Relaxed structures from a DFT study of Si substituting for Al at the coincidence interface of NiAl(110) with two sheets of graphene

They can include metastable forms and reference structures, such as a clean host or a free molecule. Learned potentials proposed many of the starting structures, and made any amorphous part.

A slab (Al53C80Ni54Si), relaxed in r2SCAN+rVV10 with the first 58 atoms held:
188
Lattice="8.5725 0 0 0 12.1234 0 0 0 30.2" pbc="T T F"
C 2.044 1.199 9.864
C 3.47 1.199 9.864
C 6.331 1.199 9.865
C 7.757 1.199 9.866
C 1.327 2.412 9.865
C 4.187 2.412 9.863
C 5.614 2.412 9.862
C 8.474 2.412 9.865
C 2.045 3.624 9.863
C 3.47 3.624 9.86
C 6.331 3.624 9.861
C 7.756 3.624 9.864
C 1.327 4.836 9.861
C 4.188 4.836 9.86
C 5.614 4.836 9.861
C 8.475 4.836 9.862
C 2.044 6.049 9.86
C 3.47 6.049 9.861
C 6.331 6.049 9.863
C 7.757 6.049 9.862
C 1.327 7.261 9.861
C 4.188 7.262 9.86
C 5.614 7.262 9.861
C 8.475 7.261 9.862
C 2.045 8.473 9.863
C 3.47 8.473 9.86
C 6.331 8.473 9.861
C 7.756 8.473 9.864
C 1.327 9.686 9.865
C 4.187 9.686 9.863
C 5.614 9.685 9.862
C 8.474 9.686 9.865
C 2.044 10.899 9.864
C 3.47 10.899 9.864
C 6.331 10.898 9.865
C 7.757 10.898 9.866
C 1.327 12.11 9.864
C 4.188 12.11 9.863
C 5.613 12.11 9.865
C 8.475 12.11 9.866
Al 0.838 2.009 13.417
Al 3.696 2.007 13.418
Al 6.553 2.006 13.42
Al 0.839 6.049 13.422
Al 3.695 6.049 13.416
Al 6.554 6.049 13.416
Al 0.838 10.088 13.417
Al 3.696 10.09 13.418
Al 6.553 10.091 13.42
Ni 2.267 4.027 13.597
Ni 5.124 4.03 13.598
Ni 7.98 4.028 13.596
Ni 2.267 8.07 13.597
Ni 5.124 8.068 13.598
Ni 7.98 8.07 13.596
Ni 2.263 12.11 13.598
Ni 5.123 12.11 13.597
Ni 7.985 12.11 13.596
C 0.683 1.122 6.491
C 3.545 1.123 6.491
C 4.97 1.122 6.491
C 7.831 1.123 6.491
C 1.402 2.335 6.49
C 2.827 2.335 6.49
C 5.688 2.335 6.491
C 7.113 2.335 6.491
C 0.683 3.547 6.49
C 3.545 3.547 6.49
C 4.97 3.547 6.49
C 7.831 3.547 6.49
C 1.402 4.76 6.489
C 2.827 4.759 6.489
C 5.688 4.76 6.489
C 7.113 4.759 6.489
C 0.683 5.972 6.489
C 3.545 5.972 6.489
C 4.97 5.972 6.489
C 7.831 5.972 6.489
C 1.402 7.184 6.489
C 2.827 7.184 6.489
C 5.688 7.184 6.489
C 7.113 7.184 6.489
C 0.683 8.396 6.49
C 3.545 8.397 6.49
C 4.97 8.396 6.49
C 7.831 8.397 6.49
C 1.402 9.609 6.49
C 2.827 9.609 6.49
C 5.688 9.609 6.491
C 7.113 9.609 6.491
C 0.683 10.821 6.491
C 3.545 10.821 6.491
C 4.97 10.821 6.491
C 7.831 10.821 6.491
C 1.402 12.034 6.491
C 2.827 12.033 6.491
C 5.688 12.034 6.492
C 7.113 12.033 6.491
Ni 2.266 2.009 15.534
Ni 5.123 2.008 15.533
Ni 7.983 2.008 15.533
Al 0.837 4.029 15.511
Al 3.695 4.029 15.512
Al 6.553 4.028 15.512
Ni 2.267 6.049 15.533
Ni 5.124 6.049 15.535
Ni 7.981 6.049 15.536
Al 0.837 8.068 15.511
Al 3.695 8.069 15.512
Al 6.553 8.069 15.512
Ni 2.266 10.089 15.534
Ni 5.123 10.09 15.533
Ni 7.983 10.089 15.533
Al 0.838 12.11 15.511
Al 3.694 12.11 15.51
Al 6.553 12.11 15.51
Al 0.84 2.008 17.544
Al 3.692 2.008 17.544
Al 6.553 2.007 17.542
Ni 2.266 4.029 17.527
Ni 5.122 4.028 17.527
Ni 7.983 4.028 17.526
Al 0.839 6.049 17.546
Al 3.694 6.049 17.546
Al 6.552 6.049 17.544
Ni 2.266 8.068 17.527
Ni 5.122 8.07 17.526
Ni 7.983 8.069 17.527
Al 0.84 10.089 17.544
Al 3.692 10.089 17.544
Al 6.553 10.09 17.542
Ni 2.266 12.11 17.526
Ni 5.12 12.11 17.522
Ni 7.985 12.111 17.522
Al 6.552 12.11 19.542
Ni 2.266 2.006 19.577
Ni 5.117 2.009 19.564
Ni 7.989 2.009 19.565
Al 0.839 4.028 19.56
Al 3.694 4.028 19.56
Al 6.553 4.03 19.552
Ni 2.266 6.049 19.576
Ni 5.125 6.049 19.569
Ni 7.98 6.048 19.569
Al 0.839 8.069 19.56
Al 3.693 8.069 19.56
Al 6.553 8.067 19.552
Ni 2.266 10.092 19.577
Ni 5.116 10.088 19.565
Ni 7.988 10.088 19.565
Al 0.836 12.11 19.556
Al 3.697 12.111 19.556
Al 6.553 2.017 21.548
Al 6.552 10.08 21.548
Al 0.831 2.005 21.599
Al 3.702 2.005 21.598
Ni 2.266 4.022 21.576
Ni 5.127 4.025 21.572
Ni 7.978 4.025 21.572
Al 0.839 6.049 21.59
Al 3.694 6.049 21.59
Al 6.553 6.049 21.589
Ni 2.266 8.075 21.576
Ni 5.127 8.072 21.572
Ni 7.979 8.072 21.572
Al 0.83 10.093 21.598
Al 3.702 10.093 21.598
Ni 2.266 12.11 21.559
Ni 5.144 12.11 21.576
Ni 7.961 12.111 21.576
Ni 5.193 1.943 23.5
Ni 7.912 1.943 23.5
Ni 2.267 2.001 23.5
Ni 2.266 6.049 23.504
Ni 5.116 6.049 23.5
Ni 7.989 6.048 23.5
Ni 2.266 10.097 23.5
Ni 5.192 10.154 23.5
Ni 7.912 10.155 23.5
Si 6.552 12.11 23.559
Al 0.828 4.007 23.686
Al 3.705 4.007 23.686
Al 6.553 4.031 23.687
Al 0.827 8.09 23.686
Al 3.705 8.09 23.686
Al 6.553 8.066 23.687
Al 0.846 12.111 23.675
Al 3.687 12.11 23.675

A slab (Al53C80Ni54Si), relaxed in r2SCAN+rVV10 with the first 58 atoms held:
188
Lattice="8.5725 0 0 0 12.1234 0 0 0 30.2" pbc="T T F"
C 2.044 1.199 9.864
C 3.47 1.199 9.864
C 6.331 1.199 9.865
C 7.757 1.199 9.866
C 1.327 2.412 9.865
C 4.187 2.412 9.863
C 5.614 2.412 9.862
C 8.474 2.412 9.865
C 2.045 3.624 9.863
C 3.47 3.624 9.86
C 6.331 3.624 9.861
C 7.756 3.624 9.864
C 1.327 4.836 9.861
C 4.188 4.836 9.86
C 5.614 4.836 9.861
C 8.475 4.836 9.862
C 2.044 6.049 9.86
C 3.47 6.049 9.861
C 6.331 6.049 9.863
C 7.757 6.049 9.862
C 1.327 7.261 9.861
C 4.188 7.262 9.86
C 5.614 7.262 9.861
C 8.475 7.261 9.862
C 2.045 8.473 9.863
C 3.47 8.473 9.86
C 6.331 8.473 9.861
C 7.756 8.473 9.864
C 1.327 9.686 9.865
C 4.187 9.686 9.863
C 5.614 9.685 9.862
C 8.474 9.686 9.865
C 2.044 10.899 9.864
C 3.47 10.899 9.864
C 6.331 10.898 9.865
C 7.757 10.898 9.866
C 1.327 12.11 9.864
C 4.188 12.11 9.863
C 5.613 12.11 9.865
C 8.475 12.11 9.866
Al 0.838 2.009 13.417
Al 3.696 2.007 13.418
Al 6.553 2.006 13.42
Al 0.839 6.049 13.422
Al 3.695 6.049 13.416
Al 6.554 6.049 13.416
Al 0.838 10.088 13.417
Al 3.696 10.09 13.418
Al 6.553 10.091 13.42
Ni 2.267 4.027 13.597
Ni 5.124 4.03 13.598
Ni 7.98 4.028 13.596
Ni 2.267 8.07 13.597
Ni 5.124 8.068 13.598
Ni 7.98 8.07 13.596
Ni 2.263 12.11 13.598
Ni 5.123 12.11 13.597
Ni 7.985 12.11 13.596
C 0.547 1.143 6.493
C 3.409 1.144 6.493
C 4.833 1.143 6.493
C 7.695 1.144 6.493
C 1.266 2.356 6.492
C 2.69 2.356 6.492
C 5.552 2.356 6.492
C 6.976 2.356 6.492
C 0.547 3.568 6.491
C 3.409 3.568 6.491
C 4.833 3.568 6.491
C 7.695 3.568 6.491
C 1.266 4.781 6.49
C 2.69 4.78 6.49
C 5.552 4.781 6.49
C 6.976 4.78 6.49
C 0.547 5.993 6.49
C 3.409 5.993 6.49
C 4.833 5.993 6.49
C 7.695 5.993 6.49
C 1.265 7.205 6.49
C 2.69 7.205 6.49
C 5.552 7.205 6.49
C 6.976 7.205 6.49
C 0.547 8.418 6.491
C 3.409 8.418 6.491
C 4.833 8.418 6.491
C 7.695 8.418 6.491
C 1.265 9.63 6.492
C 2.69 9.63 6.492
C 5.552 9.63 6.492
C 6.976 9.63 6.492
C 0.547 10.842 6.493
C 3.409 10.842 6.493
C 4.833 10.842 6.493
C 7.695 10.842 6.493
C 1.265 12.055 6.493
C 2.69 12.055 6.493
C 5.552 12.055 6.493
C 6.976 12.055 6.493
Ni 2.264 2.009 15.532
Ni 5.125 2.009 15.532
Ni 7.982 2.007 15.535
Al 0.836 4.028 15.51
Al 3.695 4.028 15.51
Al 6.554 4.028 15.511
Ni 2.265 6.048 15.532
Ni 5.126 6.048 15.531
Ni 7.98 6.05 15.535
Al 0.836 8.07 15.512
Al 3.695 8.069 15.51
Al 6.554 8.07 15.513
Ni 2.265 10.089 15.539
Ni 5.124 10.09 15.539
Ni 7.982 10.09 15.54
Al 0.836 12.109 15.513
Al 3.695 12.111 15.51
Al 6.554 12.11 15.511
Al 0.836 2.006 17.546
Al 3.695 2.012 17.54
Al 6.554 2.006 17.545
Ni 2.264 4.028 17.521
Ni 5.126 4.028 17.521
Ni 7.981 4.028 17.525
Al 3.695 6.044 17.54
Al 0.836 6.051 17.545
Al 6.554 6.05 17.545
Ni 2.266 8.067 17.52
Ni 5.124 8.067 17.52
Ni 7.981 8.076 17.532
Al 3.695 10.09 17.549
Ni 2.266 12.113 17.52
Ni 5.124 12.113 17.519
Ni 7.981 12.103 17.532
Al 0.847 10.09 17.557
Al 6.542 10.09 17.557
Al 3.695 0.005 19.532
Al 3.695 8.051 19.532
Ni 2.266 2.009 19.572
Ni 5.124 2.009 19.571
Ni 7.981 2.001 19.576
Al 0.836 4.028 19.555
Al 3.695 4.028 19.553
Al 6.554 4.028 19.554
Ni 2.266 6.047 19.571
Ni 5.124 6.047 19.572
Ni 7.981 6.054 19.576
Al 0.845 8.073 19.557
Al 6.545 8.074 19.557
Ni 2.314 10.089 19.626
Ni 5.076 10.09 19.627
Ni 7.981 10.09 19.568
Al 0.845 12.105 19.557
Al 6.545 12.106 19.557
Al 0.845 1.994 21.583
Al 3.695 2.005 21.585
Al 6.545 1.994 21.583
Ni 2.263 4.028 21.567
Ni 5.127 4.027 21.567
Ni 7.981 4.028 21.565
Al 3.695 6.05 21.585
Al 0.845 6.061 21.583
Al 6.545 6.061 21.583
Ni 2.314 8.118 21.564
Ni 5.075 8.118 21.564
Ni 7.982 8.069 21.562
Al 0.821 10.089 21.579
Si 3.695 10.089 21.571
Al 6.569 10.089 21.58
Ni 2.315 12.061 21.564
Ni 5.075 12.061 21.564
Ni 7.981 12.109 21.563
Ni 2.328 10.089 23.421
Ni 5.061 10.089 23.422
Ni 2.265 2.006 23.495
Ni 5.125 2.006 23.495
Ni 7.981 1.998 23.488
Ni 2.265 6.049 23.495
Ni 5.125 6.049 23.495
Ni 7.981 6.057 23.488
Ni 7.982 10.089 23.49
Al 3.695 0.006 23.728
Al 0.834 4.027 23.682
Al 3.695 4.028 23.681
Al 6.556 4.028 23.682
Al 3.695 8.049 23.728
Al 0.847 8.079 23.673
Al 6.543 8.079 23.673
Al 0.847 12.099 23.673
Al 6.543 12.099 23.673
